Relaxed structures from a DFT study of these cases:
- a Si dangling bond (backed by two Si and one O) with added H near the interface of HfO2/nitrided SiO2 on Si(001)
- a Si dangling bond (backed by two Si and one O) near the interface of HfO2/nitrided SiO2 on Si(001)

They can include metastable forms and reference structures, such as a clean host or a free molecule. Learned potentials proposed many of the starting structures, and made any amorphous part.

A periodic cell (H5Hf33N8O122Si124, net moment 1 μB), relaxed in r2SCAN:
292
Lattice="10.8885 0 0 0 10.8885 0 0.129 1.8907 38.3862" pbc="T T T"
O 0.253 6.121 0.005
O 2.263 8.242 0.045
Si 6.534 1.267 0.29
Si 1.687 2.244 0.25
Si 7.03 7.48 0.314
Si 9.166 9.779 0.322
Si 9.977 4.995 0.353
Si 4.725 10.571 0.416
Si 3.864 4.457 0.502
Si 1.238 7.175 0.812
Si 2.829 0.581 1.516
Si 5.557 3.164 1.5
Si 0.077 3.277 1.638
Si 8.248 5.971 1.633
Si 5.494 8.697 1.64
Si 8.137 0.428 1.767
Si 10.782 8.763 1.762
Si 2.746 5.875 1.984
Si 6.873 4.557 2.929
Si 1.426 10.123 2.936
Si 4.136 1.908 2.986
Si 9.575 1.881 2.965
Si 9.478 7.346 3.114
Si 4.159 7.366 3.079
Si 6.814 9.957 3.137
Si 1.344 4.513 3.213
Si 8.213 3.231 4.348
Si 5.439 0.508 4.38
Si 0.077 0.556 4.351
Si 5.543 5.952 4.36
Si 10.872 5.97 4.442
Si 2.741 8.735 4.365
Si 2.797 3.197 4.466
Si 8.169 8.663 4.511
Si 6.841 1.86 5.706
Si 1.394 7.344 5.731
Si 9.596 10.065 5.733
Si 1.409 1.856 5.805
Si 4.165 4.615 5.752
Si 9.536 4.581 5.779
Si 6.833 7.288 5.831
Si 4.089 10.066 5.773
Si 8.209 0.522 7.079
Si 0.041 3.243 7.14
Si 5.516 3.225 7.098
Si 2.773 5.986 7.084
Si 0.037 8.693 7.1
Si 5.457 8.7 7.128
Si 2.752 0.507 7.178
Si 8.226 5.953 7.166
Si 4.13 1.905 8.501
Si 9.538 1.868 8.473
Si 1.426 4.625 8.476
Si 6.884 4.56 8.469
Si 9.61 7.319 8.504
Si 4.076 7.364 8.472
Si 1.359 10.032 8.492
Si 6.856 10.061 8.472
H 4.568 4.826 8.765
Si 5.492 0.537 9.85
Si 10.879 0.497 9.829
Si 8.214 3.241 9.849
Si 5.334 5.844 9.771
Si 2.687 8.653 9.831
Si 8.188 8.65 9.823
Si 2.758 3.27 9.875
Si 0.099 5.964 9.885
Si 4.066 10.011 11.102
Si 1.342 1.893 11.158
Si 6.812 1.964 11.229
Si 9.602 4.575 11.194
Si 6.843 7.228 11.153
Si 9.564 9.985 11.195
Si 4.049 4.621 11.345
Si 1.47 7.277 11.323
Si 5.345 8.542 12.404
Si 2.712 11.393 12.427
Si 8.198 11.425 12.446
Si 10.92 3.234 12.604
Si 8.263 5.924 12.556
Si 0.058 8.636 12.599
Si 5.453 3.326 12.683
Si 2.81 5.958 12.846
Si 6.69 10.046 13.518
Si 3.978 1.879 13.829
Si 9.531 1.798 13.897
Si 1.431 10.043 13.865
Si 9.628 7.27 13.995
Si 1.347 4.565 14.121
Si 6.876 4.704 14.054
Si 4.301 7.321 14.199
Si 7.818 8.501 14.734
Si 5.191 11.148 14.934
Si 8.361 3.333 15.22
Si 3.018 8.998 15.238
Si 0.204 11.511 15.211
Si 2.411 2.835 15.314
Si 6.487 6.707 15.36
Si 10.579 5.6 15.502
O 9.492 4.412 15.617
O 4.139 10.123 15.647
O 1.27 1.73 15.798
H 7.973 9.17 16.033
O 6.019 0.969 16.106
O 10.359 10.697 16.426
H 3.096 3.325 16.531
O 7.843 2.731 16.647
O 2.265 8.57 16.623
O 7.266 6.715 16.9
O 10.782 5.877 17.114
Si 7.005 1.485 17.242
O 7.996 11.156 17.609
Si 9.408 10.367 17.681
O 2.284 6.263 17.826
O 4.457 7.807 17.823
O 9.243 8.731 17.815
Si 2.824 7.778 17.934
Si 7.974 7.715 18.023
O 6.037 1.996 18.431
Si 0.867 5.686 18.402
O 6.813 8.743 18.477
O 1.399 4.158 18.79
O 4.205 3.944 18.866
O 10.11 10.995 19.006
Si 5.416 8.218 19.068
Si 5.634 3.287 19.296
O 8.289 6.719 19.312
N 2.396 8.328 19.452
N 6.888 4.326 19.579
Si 2.786 4.212 19.658
O 0.261 6.399 19.738
O 2.719 11.071 19.841
O 5.716 6.875 19.941
O 4.821 9.415 19.961
Si 7.016 5.915 20.071
Si 3.219 9.574 20.229
O 8.39 1.903 20.293
Si 9.583 11.748 20.326
O 2.781 5.516 20.583
O 2.838 2.882 20.68
O 0.079 1.687 20.9
O 5.477 2.678 20.912
O 9.783 4.226 21.094
Hf 1.802 7.282 21.204
Hf 7.736 3.526 21.441
O 9.387 10.599 21.434
Hf 9.744 6.333 21.495
O 10.772 8.264 21.593
Hf 1.931 11.533 21.579
Si 4.079 2.758 21.738
N 7.576 5.69 21.675
Si 10.601 3.031 21.869
N 2.687 9.436 21.864
O 8.332 8.21 21.962
Si 9.582 9.2 22.179
O 0.64 5.889 22.316
O 3.602 1.392 22.491
O 1.072 3.324 22.625
O 9.327 2.499 22.729
O 4.08 3.975 22.804
O 2.988 6.747 22.866
O 5.48 8.163 23.037
Hf 7.118 7.139 23.249
O 7.003 3.398 23.387
Hf 2.15 4.944 23.414
O 1.356 11.306 23.499
O 9.22 6.342 23.658
Hf 3.65 8.533 23.668
O 9.698 9.582 23.756
O 1.449 8.365 24.305
Hf 8.361 2.301 24.541
Hf 5.35 4.125 24.549
Hf 3.07 1.27 24.585
O 4.939 2.111 24.625
O 6.384 5.879 24.761
O 7.101 11.569 24.757
Hf 0.564 9.991 24.944
O 2.048 3.016 25.045
O 1.085 5.642 24.984
O 3.592 10.273 25.03
O 3.609 4.922 25.139
O 7.502 8.292 25.057
O 9.817 11.832 25.072
O 9.91 3.657 25.174
Hf 9.94 5.645 25.341
Hf 8.311 10.094 25.344
O 3.747 7.647 25.506
Hf 0.33 2.29 25.961
Hf 1.946 7.231 26
O 1.496 11.499 26.006
O 9.948 9.486 26.295
O 7.716 2.583 26.436
Hf 5.777 1.415 26.472
Hf 6.918 6.857 26.54
O 5.334 3.595 26.614
O 8.489 5.73 26.634
O 3.656 1.615 26.698
Hf 3.218 3.786 26.841
O 1.433 9.069 26.753
O 10.869 6.699 27.044
Hf 3.064 10.395 27.192
O 5.585 8.192 27.329
O 7.702 10.89 27.272
O 10.227 1.804 27.624
O 1.399 3.237 27.586
O 2.62 5.936 27.635
O 5.097 10.635 27.553
O 5.847 5.766 27.92
O 8.098 8.21 28.001
Hf 10.087 8.49 27.993
Hf 8.29 1.813 28.266
O 6.212 1.953 28.423
Hf 6.571 9.553 28.532
Hf 4.391 7.176 28.614
O 3.086 8.792 28.631
O 1.921 11.231 28.661
O 3.879 3.816 28.837
Hf 5.932 3.916 28.802
Hf 0.897 5.739 28.86
Hf 0.725 1.973 29.192
O 7.923 3.604 29.325
O 10.311 10.027 29.263
O 0.559 7.676 29.357
O 10.702 4.087 29.513
O 5.611 8.318 29.834
Hf 1.528 9.597 29.929
O 9.528 1.706 29.978
O 4.633 6.056 30.325
O 7.369 10.489 30.269
O 2.054 5.672 30.363
O 1.988 2.878 30.597
Hf 3.419 4.377 30.795
O 5.521 3.586 30.885
Hf 9.298 3.699 30.892
O 0.847 11.608 30.933
O 8.81 5.597 31.118
O 3.02 9.8 31.156
Hf 9.725 10.919 31.208
O 0.181 9.282 31.646
Hf 5.47 7.468 31.723
Si 6.698 10.667 31.845
Si 6.041 2.669 32.147
N 5.548 11.958 32.055
O 7.725 2.773 32.3
O 0.145 4.117 32.334
Hf 1.183 2.266 32.391
N 5.715 9.384 32.376
Si 8.468 6.395 32.488
O 9.112 7.903 32.517
N 10.118 1.724 32.597
O 6.891 6.487 32.629
O 0.546 6.683 32.595
Hf 3.997 10.471 32.641
Si 10.71 8.138 32.719
N 8.164 10.98 32.655
O 3.08 3.866 32.811
O 3.99 6.956 32.89
Si 8.586 12.485 33.286
Si 10.883 5.359 33.361
O 5.572 3.445 33.496
O 2.599 12.051 33.484
O 9.284 5.581 33.653
O 2.918 9.489 33.992
Si 4.138 3.883 34.072
O 0.31 8.654 34.166
Si 3.966 6.806 34.491
O 1.041 2.527 34.846
O 0.715 5.058 34.783
Si 1.812 8.633 34.778
O 8.278 1.895 34.868
O 4.248 5.265 34.865
Si 2.494 1.757 35.009
O 2.477 7.175 35.016
O 3.673 2.818 35.208
O 5.136 7.699 35.207
Si 0.441 3.795 35.757
O 9.741 3.716 35.97
O 1.597 9.275 36.233
Si 8.681 2.535 36.318
O 2.511 11.678 36.26
O 4.251 9.719 36.616
Si 5.14 8.361 36.68
Si 2.734 10.204 36.872
O 7.394 3.11 37.147
O 1.219 3.735 37.154
O 6.588 8.75 37.283
O 9.56 12.408 37.255
H 9.604 6.368 37.439
H 4.618 12.113 37.386
O 4.462 7.279 37.653
O 2.922 5.278 38.27
O 8.255 10.495 38.257

A periodic cell (H5Hf33N8O122Si124, net moment 1 μB), relaxed in r2SCAN:
292
Lattice="10.8885 0 0 0 10.8885 0 0.129 1.8907 38.3862" pbc="T T T"
O 0.243 6.116 -0.001
O 2.263 8.231 0.043
Si 6.523 1.269 0.286
Si 1.676 2.242 0.251
Si 9.964 4.991 0.346
Si 7.019 7.48 0.318
Si 9.155 9.78 0.321
Si 4.718 10.567 0.409
Si 3.848 4.46 0.503
Si 1.227 7.17 0.806
Si 2.82 0.572 1.505
Si 5.546 3.168 1.495
Si 0.06 3.274 1.635
Si 8.236 5.966 1.63
Si 5.484 8.699 1.645
Si 8.124 0.428 1.766
Si 10.774 8.759 1.753
Si 2.727 5.872 1.989
Si 6.858 4.559 2.932
Si 1.417 10.117 2.931
Si 4.129 1.897 2.97
Si 9.56 1.88 2.967
Si 9.476 7.338 3.104
Si 4.146 7.362 3.077
Si 6.81 9.956 3.143
Si 1.327 4.503 3.213
Si 0.064 0.549 4.346
Si 5.435 0.515 4.38
Si 2.786 3.175 4.447
Si 8.197 3.233 4.352
Si 5.525 5.955 4.366
Si 10.852 5.957 4.446
Si 2.731 8.732 4.364
Si 8.17 8.65 4.502
Si 6.82 1.88 5.72
Si 4.125 4.608 5.732
Si 1.362 7.352 5.725
Si 9.58 10.065 5.728
Si 1.391 1.852 5.797
Si 9.504 4.588 5.794
Si 6.821 7.3 5.83
Si 4.071 10.082 5.765
Si 8.197 0.524 7.074
Si 5.477 3.242 7.106
Si 10.908 3.233 7.13
Si 2.711 5.955 7.052
Si 5.46 8.735 7.107
Si 10.901 8.69 7.104
Si 2.731 0.503 7.171
Si 8.176 5.94 7.189
H 5.221 6.2 7.604
Si 4.201 7.208 8.39
Si 9.549 1.84 8.471
Si 4.12 1.887 8.492
Si 1.401 4.606 8.472
Si 6.823 4.561 8.52
Si 9.594 7.302 8.504
Si 1.384 9.988 8.488
Si 6.858 10.063 8.477
Si 5.495 0.536 9.85
Si 8.215 3.218 9.832
Si 2.733 8.591 9.806
Si 8.2 8.655 9.829
Si 10.909 11.365 9.823
Si 2.764 3.264 9.855
Si 5.486 5.887 9.924
Si 0.092 5.954 9.884
Si 1.353 1.892 11.149
Si 4.08 9.983 11.084
Si 6.824 1.951 11.229
Si 9.597 4.561 11.185
Si 6.871 7.267 11.207
Si 9.583 9.984 11.194
Si 4.078 4.611 11.312
Si 1.489 7.257 11.308
Si 5.375 8.579 12.44
Si 2.717 11.374 12.401
Si 8.218 11.424 12.448
Si 0.043 3.236 12.597
Si 8.284 5.913 12.567
Si 0.081 8.628 12.589
Si 5.466 3.312 12.675
Si 2.834 5.946 12.826
Si 6.723 10.068 13.56
Si 3.986 1.855 13.805
Si 9.549 1.799 13.892
Si 1.448 10.035 13.858
Si 9.657 7.255 13.988
Si 1.372 4.556 14.112
Si 6.886 4.695 14.054
Si 4.316 7.317 14.196
Si 7.846 8.485 14.731
Si 5.204 11.157 14.948
Si 8.378 3.329 15.22
Si 3.035 8.992 15.237
Si 0.217 11.504 15.204
Si 2.429 2.818 15.297
Si 6.501 6.701 15.361
Si 10.604 5.592 15.498
O 9.515 4.405 15.607
O 4.163 10.11 15.648
O 1.286 1.72 15.791
H 8.017 9.132 16.037
O 5.971 1.031 16.129
O 10.37 10.689 16.417
H 3.128 3.299 16.51
O 7.86 2.733 16.649
O 2.274 8.571 16.622
O 7.274 6.714 16.904
O 10.795 5.872 17.11
Si 7.007 1.496 17.244
O 7.989 11.145 17.564
Si 9.408 10.371 17.669
O 2.293 6.265 17.827
O 4.463 7.809 17.825
O 9.251 8.736 17.826
Si 2.831 7.78 17.935
Si 7.98 7.719 18.026
Si 0.877 5.686 18.402
O 6.067 1.997 18.457
O 6.818 8.748 18.475
O 1.408 4.157 18.789
O 4.213 3.94 18.868
O 10.098 11.021 18.988
Si 5.421 8.225 19.069
Si 5.643 3.292 19.304
O 8.295 6.726 19.317
N 2.4 8.331 19.451
N 6.893 4.336 19.584
Si 2.794 4.212 19.659
O 0.268 6.399 19.737
O 2.717 11.075 19.84
O 5.721 6.885 19.947
O 4.823 9.423 19.957
Si 7.02 5.923 20.077
Si 3.22 9.579 20.228
O 8.391 1.909 20.299
Si 9.586 11.758 20.322
O 2.789 5.518 20.581
O 2.845 2.883 20.684
O 0.082 1.694 20.897
O 5.485 2.688 20.922
O 9.786 4.231 21.096
Hf 1.807 7.282 21.202
Hf 7.739 3.533 21.446
O 9.402 10.599 21.421
Hf 9.747 6.337 21.496
O 10.776 8.264 21.593
Hf 1.935 11.54 21.579
Si 4.084 2.762 21.744
N 7.58 5.697 21.68
Si 10.604 3.036 21.87
N 2.69 9.441 21.863
O 8.334 8.217 21.962
Si 9.587 9.205 22.177
O 0.644 5.89 22.315
O 3.608 1.395 22.494
O 1.075 3.327 22.625
O 9.331 2.504 22.73
O 4.081 3.979 22.809
O 2.991 6.751 22.866
O 5.481 8.169 23.039
Hf 7.12 7.147 23.251
O 7.006 3.406 23.391
Hf 2.152 4.947 23.416
O 1.358 11.311 23.498
O 9.224 6.349 23.658
Hf 3.65 8.537 23.669
O 9.7 9.591 23.753
O 1.45 8.37 24.305
Hf 8.363 2.306 24.543
Hf 3.072 1.274 24.587
O 4.941 2.116 24.627
Hf 5.352 4.131 24.554
O 6.385 5.886 24.762
O 7.103 11.574 24.755
Hf 0.565 9.997 24.943
O 2.05 3.021 25.046
O 1.086 5.647 24.985
O 3.593 10.277 25.031
O 3.611 4.928 25.143
O 7.504 8.297 25.058
O 9.818 11.837 25.073
O 9.912 3.662 25.175
Hf 9.941 5.65 25.342
Hf 8.312 10.1 25.343
O 3.748 7.652 25.508
Hf 0.331 2.295 25.962
Hf 1.947 7.236 26.002
O 1.497 11.504 26.006
O 9.948 9.489 26.293
O 7.716 2.588 26.437
Hf 5.778 1.418 26.473
Hf 6.919 6.862 26.542
O 5.334 3.599 26.617
O 8.49 5.734 26.635
O 3.656 1.619 26.7
Hf 3.219 3.79 26.843
O 1.432 9.073 26.754
O 10.869 6.702 27.044
Hf 3.065 10.399 27.194
O 5.586 8.196 27.33
O 7.7 10.895 27.271
O 10.227 1.807 27.624
O 1.399 3.242 27.588
O 2.62 5.94 27.637
O 5.096 10.639 27.555
O 5.848 5.77 27.922
O 8.099 8.215 28.001
Hf 10.087 8.495 27.992
Hf 8.29 1.819 28.266
O 6.212 1.957 28.424
Hf 6.571 9.557 28.533
Hf 4.391 7.179 28.614
O 3.086 8.795 28.631
O 1.921 11.235 28.662
O 3.878 3.82 28.839
Hf 5.932 3.92 28.805
Hf 0.896 5.741 28.861
Hf 0.724 1.976 29.193
O 7.922 3.607 29.327
O 10.311 10.031 29.262
O 0.559 7.679 29.357
O 10.701 4.088 29.515
O 5.61 8.321 29.835
Hf 1.527 9.6 29.929
O 9.527 1.708 29.977
O 4.63 6.059 30.325
O 7.367 10.491 30.27
O 2.051 5.675 30.365
O 1.987 2.881 30.597
Hf 3.417 4.38 30.797
O 5.517 3.589 30.887
Hf 9.298 3.699 30.895
O 0.845 11.612 30.934
O 8.809 5.598 31.117
O 3.019 9.803 31.156
Hf 9.723 10.922 31.207
O 0.179 9.285 31.645
Hf 5.467 7.471 31.724
Si 6.696 10.669 31.847
Si 6.036 2.671 32.149
N 5.545 11.96 32.056
O 7.72 2.776 32.3
O 0.145 4.121 32.334
Hf 1.18 2.27 32.392
N 5.712 9.386 32.379
Si 8.465 6.396 32.486
O 9.108 7.905 32.513
N 10.112 1.732 32.593
O 6.887 6.489 32.627
O 0.543 6.686 32.596
Hf 3.994 10.473 32.643
Si 10.705 8.14 32.717
N 8.163 10.983 32.655
O 3.075 3.866 32.812
O 3.987 6.955 32.891
Si 8.582 12.489 33.285
Si 10.88 5.362 33.362
O 5.566 3.446 33.498
O 2.594 12.051 33.486
O 9.281 5.585 33.653
O 2.911 9.489 33.989
Si 4.132 3.883 34.075
O 0.302 8.656 34.165
Si 3.959 6.806 34.492
O 1.035 2.529 34.845
O 0.71 5.06 34.784
Si 1.804 8.635 34.776
O 8.273 1.897 34.867
O 4.239 5.264 34.868
Si 2.487 1.758 35.011
O 2.47 7.176 35.015
O 3.668 2.818 35.21
O 5.13 7.697 35.21
Si 0.434 3.796 35.757
O 9.735 3.717 35.97
O 1.589 9.279 36.23
Si 8.674 2.537 36.318
O 2.501 11.681 36.263
O 4.244 9.723 36.606
Si 5.128 8.362 36.681
Si 2.728 10.204 36.87
O 7.386 3.113 37.145
O 1.212 3.733 37.153
O 6.574 8.747 37.289
O 9.55 12.408 37.255
H 9.59 6.363 37.433
H 4.623 12.1 37.379
O 4.438 7.288 37.655
O 2.909 5.278 38.272
O 8.244 10.494 38.257

A periodic cell (H5Hf33N8O122Si124, net moment 1 μB), relaxed in r2SCAN:
292
Lattice="10.8885 0 0 0 10.8885 0 0.129 1.8907 38.3862" pbc="T T T"
O 0.259 6.114 -0.001
O 2.265 8.236 0.049
Si 6.534 1.26 0.291
Si 1.686 2.239 0.257
Si 7.031 7.474 0.314
Si 9.166 9.774 0.323
Si 9.984 4.988 0.352
Si 4.723 10.569 0.421
Si 3.861 4.45 0.505
Si 1.237 7.168 0.811
Si 2.83 0.58 1.528
Si 5.556 3.154 1.498
Si 0.078 3.272 1.648
Si 8.255 5.965 1.627
Si 5.493 8.692 1.636
Si 8.136 0.421 1.77
Si 10.781 8.754 1.763
Si 2.74 5.865 1.986
Si 6.881 4.545 2.91
Si 1.425 10.115 2.939
Si 4.141 1.907 3.003
Si 9.573 1.874 2.97
Si 9.476 7.34 3.117
Si 4.154 7.36 3.067
Si 6.812 9.948 3.139
Si 1.343 4.51 3.228
Si 5.564 5.956 4.317
Si 0.078 0.549 4.354
Si 5.435 0.489 4.388
Si 8.205 3.22 4.351
Si 2.738 8.723 4.366
Si 2.795 3.198 4.487
Si 10.857 5.957 4.452
Si 8.17 8.657 4.517
Si 6.847 1.831 5.709
Si 1.367 7.349 5.729
Si 9.597 10.059 5.738
Si 1.406 1.847 5.813
Si 9.516 4.572 5.79
Si 4.235 4.664 5.8
Si 6.829 7.275 5.823
Si 4.082 10.046 5.782
H 4.939 5.62 6.932
Si 8.204 0.498 7.087
Si 5.515 3.161 7.108
Si 10.907 3.222 7.139
Si 2.709 5.991 7.102
Si 5.439 8.663 7.135
Si 10.905 8.679 7.112
Si 2.736 0.48 7.177
Si 8.183 5.919 7.178
Si 4.111 1.868 8.501
Si 9.522 1.853 8.482
Si 1.394 4.599 8.48
Si 6.806 4.554 8.495
Si 4.079 7.304 8.497
Si 9.584 7.295 8.503
Si 1.354 10.008 8.501
Si 6.841 10.037 8.472
Si 10.884 0.494 9.832
Si 8.19 3.24 9.843
Si 5.439 5.914 9.846
Si 2.694 8.632 9.84
Si 8.191 8.65 9.831
Si 5.488 0.522 9.856
Si 2.76 3.26 9.858
Si 0.085 5.958 9.891
Si 4.064 10.002 11.113
Si 1.345 1.895 11.157
Si 6.811 1.953 11.231
Si 9.586 4.568 11.193
Si 6.844 7.251 11.178
Si 9.568 9.984 11.198
Si 4.08 4.624 11.289
Si 1.463 7.27 11.325
Si 5.361 8.566 12.432
Si 2.711 11.393 12.425
Si 8.205 11.424 12.449
Si 10.92 3.238 12.599
Si 8.263 5.925 12.562
Si 0.057 8.632 12.603
Si 5.45 3.322 12.668
Si 2.825 5.948 12.815
Si 6.7 10.067 13.547
Si 3.976 1.879 13.825
Si 9.536 1.8 13.893
Si 1.432 10.042 13.864
Si 9.627 7.268 13.998
Si 1.357 4.567 14.107
Si 6.873 4.701 14.052
Si 4.3 7.316 14.194
Si 7.818 8.497 14.742
Si 5.19 11.16 14.944
Si 8.364 3.333 15.215
Si 3.019 8.994 15.234
Si 0.206 11.512 15.21
Si 2.411 2.837 15.308
Si 6.484 6.704 15.363
Si 10.587 5.599 15.496
O 9.502 4.407 15.606
O 4.145 10.115 15.639
O 1.272 1.732 15.796
H 7.976 9.149 16.048
O 5.982 0.997 16.132
O 10.362 10.696 16.425
H 3.097 3.328 16.524
O 7.845 2.732 16.643
O 2.266 8.571 16.623
O 7.267 6.711 16.904
O 10.789 5.872 17.109
Si 7.003 1.491 17.246
O 7.992 11.153 17.59
Si 9.406 10.37 17.678
O 2.287 6.266 17.828
O 4.458 7.81 17.825
O 9.246 8.734 17.821
Si 2.826 7.78 17.934
Si 7.975 7.717 18.023
Si 0.871 5.687 18.4
O 6.055 2 18.451
O 6.814 8.746 18.476
O 1.403 4.159 18.791
O 4.209 3.944 18.869
O 10.102 11.006 19.002
Si 5.418 8.223 19.068
Si 5.639 3.293 19.303
O 8.291 6.725 19.316
N 2.397 8.332 19.452
N 6.891 4.334 19.585
Si 2.789 4.214 19.66
O 0.263 6.4 19.736
O 2.718 11.075 19.842
O 5.718 6.882 19.945
O 4.821 9.421 19.959
Si 7.018 5.922 20.076
Si 3.219 9.578 20.229
O 8.391 1.908 20.299
Si 9.584 11.754 20.327
O 2.784 5.518 20.584
O 2.841 2.885 20.684
O 0.08 1.692 20.901
O 5.481 2.686 20.92
O 9.784 4.23 21.097
Hf 1.804 7.284 21.203
Hf 7.738 3.532 21.445
O 9.393 10.602 21.433
Hf 9.745 6.337 21.495
O 10.774 8.266 21.593
Hf 1.933 11.537 21.581
Si 4.081 2.762 21.743
N 7.578 5.696 21.68
Si 10.603 3.035 21.872
N 2.688 9.439 21.864
O 8.333 8.215 21.965
Si 9.585 9.204 22.18
O 0.642 5.892 22.315
O 3.604 1.396 22.494
O 1.073 3.327 22.627
O 9.329 2.504 22.732
O 4.08 3.978 22.809
O 2.99 6.751 22.867
O 5.482 8.167 23.04
Hf 7.12 7.144 23.252
O 7.005 3.404 23.391
Hf 2.151 4.948 23.415
O 1.358 11.309 23.501
O 9.223 6.346 23.66
Hf 3.651 8.536 23.669
O 9.701 9.586 23.757
O 1.451 8.369 24.307
Hf 8.363 2.305 24.544
Hf 3.071 1.273 24.588
O 4.94 2.114 24.628
Hf 5.351 4.129 24.553
O 6.384 5.883 24.764
O 7.103 11.572 24.758
Hf 0.565 9.994 24.946
O 2.05 3.018 25.049
O 1.086 5.646 24.985
O 3.593 10.276 25.033
O 3.61 4.926 25.144
O 7.504 8.295 25.06
O 9.818 11.835 25.075
O 9.912 3.66 25.177
Hf 9.941 5.648 25.343
Hf 8.313 10.098 25.346
O 3.749 7.65 25.508
Hf 0.331 2.292 25.964
Hf 1.948 7.233 26.003
O 1.497 11.502 26.009
O 9.949 9.488 26.296
O 7.718 2.585 26.44
Hf 5.778 1.417 26.475
Hf 6.92 6.859 26.542
O 5.335 3.597 26.618
O 8.491 5.732 26.637
O 3.657 1.617 26.701
Hf 3.219 3.788 26.844
O 1.434 9.07 26.756
O 10.871 6.7 27.046
Hf 3.066 10.397 27.195
O 5.586 8.194 27.332
O 7.702 10.893 27.274
O 10.228 1.805 27.627
O 1.399 3.24 27.59
O 2.622 5.938 27.638
O 5.098 10.637 27.556
O 5.849 5.768 27.923
O 8.1 8.212 28.003
Hf 10.089 8.492 27.994
Hf 8.291 1.815 28.269
O 6.213 1.955 28.426
Hf 6.572 9.554 28.534
Hf 4.393 7.177 28.617
O 3.088 8.793 28.633
O 1.923 11.232 28.664
O 3.88 3.817 28.841
Hf 5.933 3.918 28.806
Hf 0.899 5.739 28.862
Hf 0.726 1.973 29.195
O 7.923 3.606 29.33
O 10.313 10.028 29.265
O 0.561 7.677 29.359
O 10.703 4.088 29.517
O 5.613 8.318 29.837
Hf 1.53 9.597 29.931
O 9.529 1.706 29.981
O 4.634 6.055 30.327
O 7.37 10.49 30.271
O 2.055 5.673 30.366
O 1.988 2.879 30.599
Hf 3.42 4.378 30.798
O 5.521 3.587 30.889
Hf 9.299 3.7 30.895
O 0.849 11.608 30.936
O 8.812 5.598 31.123
O 3.02 9.798 31.16
Hf 9.727 10.919 31.21
O 0.181 9.28 31.647
Hf 5.472 7.467 31.725
Si 6.699 10.666 31.847
N 5.548 11.957 32.057
Si 6.041 2.668 32.15
O 7.726 2.772 32.303
O 0.146 4.117 32.339
Hf 1.183 2.266 32.394
N 5.716 9.383 32.379
Si 8.468 6.394 32.494
O 9.113 7.902 32.523
N 10.118 1.723 32.601
O 6.891 6.487 32.633
O 0.547 6.682 32.603
Hf 3.999 10.47 32.644
Si 10.711 8.137 32.722
N 8.166 10.979 32.656
O 3.079 3.863 32.814
O 3.991 6.952 32.892
Si 8.587 12.484 33.288
Si 10.883 5.357 33.368
O 5.571 3.443 33.499
O 2.598 12.048 33.487
O 9.285 5.58 33.659
O 2.922 9.487 33.996
Si 4.138 3.88 34.075
O 0.312 8.657 34.169
Si 3.965 6.803 34.492
O 0.715 5.055 34.79
Si 1.814 8.632 34.78
O 8.278 1.892 34.87
O 1.041 2.524 34.852
O 4.245 5.261 34.869
Si 2.494 1.753 35.013
O 2.475 7.172 35.016
O 3.673 2.815 35.211
O 5.134 7.694 35.211
Si 0.44 3.791 35.763
O 9.741 3.712 35.974
O 1.6 9.272 36.236
Si 8.681 2.531 36.321
O 2.512 11.674 36.263
O 4.254 9.716 36.621
Si 5.139 8.355 36.684
Si 2.737 10.2 36.876
O 7.393 3.106 37.149
O 1.215 3.727 37.162
O 6.59 8.741 37.283
O 9.56 12.404 37.258
H 9.613 6.352 37.441
H 4.605 12.12 37.39
O 4.461 7.275 37.659
O 2.92 5.271 38.27
O 8.255 10.489 38.257
